Relaxed crystal structures

PbMgF4 (Cmc21), relaxed in r2SCAN:
{"group": "Cmc2_1", "cell": {"a": 4.011, "b": 14.451, "c": 5.6}, "sites": [["Pb", "4a", 0, 0.8417, 0.45], ["Mg", "4a", 0, 0.4146, -0.0122], ["F", "4a", 0, 0.2981, 0.1881], ["F", "4a", 0, 0.3296, 0.7124], ["F", "4a", 0, 0.4711, 0.3089], ["F", "4a", 0, 0.9093, -0.0068]]}

NaLiPb2F6 (R3), relaxed in r2SCAN:
{"group": "R3", "cell": {"a": 5.855, "c": 14.219}, "sites": [["Pb", "3a", 0, 0, 0.2914], ["Pb", "3a", 0, 0, 0.7914], ["Li", "3a", 0, 0, 0.0144], ["Na", "3a", 0, 0, 0.518], ["F", "9b", 0.4392, 0.0403, 0.2514], ["F", "9b", -0.0088, -0.4307, 0.7462]]}

LiPbF3 (R-3c), relaxed in r2SCAN:
{"group": "R-3c", "cell": {"a": 5.558, "c": 13.305}, "sites": [["Li", "6b", 0, 0, 0], ["Pb", "6a", 0, 0, 0.25], ["F", "18e", 0.4501, 0, 0.25]]}

LiPbF3 (P4mm), relaxed in r2SCAN:
{"group": "P4mm", "cell": {"a": 3.846, "c": 4.138}, "sites": [["Pb", "1a", 0, 0, 0.119], ["Li", "1b", 0.5, 0.5, 0.5597], ["F", "1b", 0.5, 0.5, 0.0168], ["F", "2c", 0.5, 0, 0.4918]]}

Li2PbSnF6 (R3m), relaxed in r2SCAN:
{"group": "R3m", "cell": {"a": 5.618, "c": 14.049}, "sites": [["Li", "3a", 0, 0, 0], ["Li", "3a", 0, 0, 0.4901], ["Pb", "3a", 0, 0, 0.2177], ["Sn", "3a", 0, 0, 0.7104], ["F", "9b", 0.1564, 0.8436, 0.6007], ["F", "9b", 0.1607, 0.8393, 0.0955]]}
